Relaxed crystal structures

ZnMnCrO4 (C2/c), relaxed in r2SCAN+U:
{"group": "I2/a", "cell": {"a": 5.912, "b": 8.322, "c": 5.995, "beta": 93.62}, "sites": [["Zn", "4e", 0.25, 0.6218, 0], ["Cr", "4a", 0, 0, 0], ["Mn", "4d", 0.25, 0.25, 0.25], ["O", "8f", 0.0151, 0.2377, 0.0175], ["O", "8f", 0.2635, 0.0126, 0.2262]]}

MnCrO3(OH) (P21), relaxed in r2SCAN+U:
{"group": "P2_1", "cell": {"a": 4.288, "b": 4.698, "c": 5.833, "beta": 90.34}, "sites": [["Cr", "2a", 0.739, 0.99, 0.867], ["Mn", "2a", 0.747, 1.0037, 0.3871], ["O", "2a", 0.9965, 0.3494, 0.8688], ["O", "2a", 0.4961, 0.642, 0.8696], ["O", "2a", 0.0158, 0.3294, 0.3799], ["O", "2a", 0.4856, 0.6669, 0.3821], ["H", "2a", 0.8002, 0.4745, 0.8643]]}
